Lu10PN (P2/m)

This crystal was derived from Y5N (R-3m; itself a constructed crystal) by replacing 50% of the N by P in an ordered pattern, then replacing Y by Lu.

PBEsol: plane-wave DFT, gave the structure
HSE06: hybrid DFT, relaxed for itself
PET-OMAD-S: machine-learned potential, relaxed for itself

Computing times, on virtual CPUs of a shared AMD EPYC server
Method | k-points | One run
PBEsol | 10×6×2 | 2.3 min on 1 CPU
r2SCAN | 10×6×2 | 90 s on 2 CPUs
HSE06 | 10×6×2 | 76 s on 12 CPUs
PET-OMAD-S | n/a | under 1 s on 1 CPU
One run is the wall time to compute the 12-atom cell from scratch, at fixed geometry with those k-points, plus any analysis of its bands, orbitals and charges, which differs between methods.

The formation energy's elemental references include orthorhombic P. HSE06 tends to make a metal's bands too wide and its moments too large, so a GGA is often nearer to measurement. The density of states is a broadened average over interpolated bands, and can be 20% or more from the value at the Fermi level itself.

{"space_group": "P2/m (No. 10)", "abc_angstrom": [6.065, 3.441, 14.313], "angles": [90, 98.42, 90], "sites": [["P", "1f", 0, 0.5, 0.5], ["N", "1g", 0.5, 0, 0.5], ["Lu", "1a", 0, 0, 0], ["Lu", "1e", 0.5, 0.5, 0], ["Lu", "2m", 0.2316, 0, 0.6056], ["Lu", "2n", 0.3237, 0.5, 0.4035], ["Lu", "2n", 0.1022, 0.5, 0.8066], ["Lu", "2m", 0.3954, 0, 0.1902]]}

At 0 K, PBEsol finds no imaginary vibration at the zone centre.

Formation energy (eV/atom): PBEsol gives −0.478, HSE06 gives −0.497, PET-OMAD-S gives −0.468
Volume per atom (Å³): PBEsol gives 24.62, HSE06 gives 26.77, PET-OMAD-S gives 24.51
Bulk modulus (GPa): PBEsol gives 56, PET-OMAD-S gives 52
Density of states within 0.4 eV of E_F (states/eV per atom): PBEsol gives 1.03, HSE06 gives 0.86
Shear modulus (GPa): PBEsol gives 34, PET-OMAD-S gives 30

It has no band gap in PBEsol, and the states at the Fermi level are mainly Lu d. It has none in HSE06 either.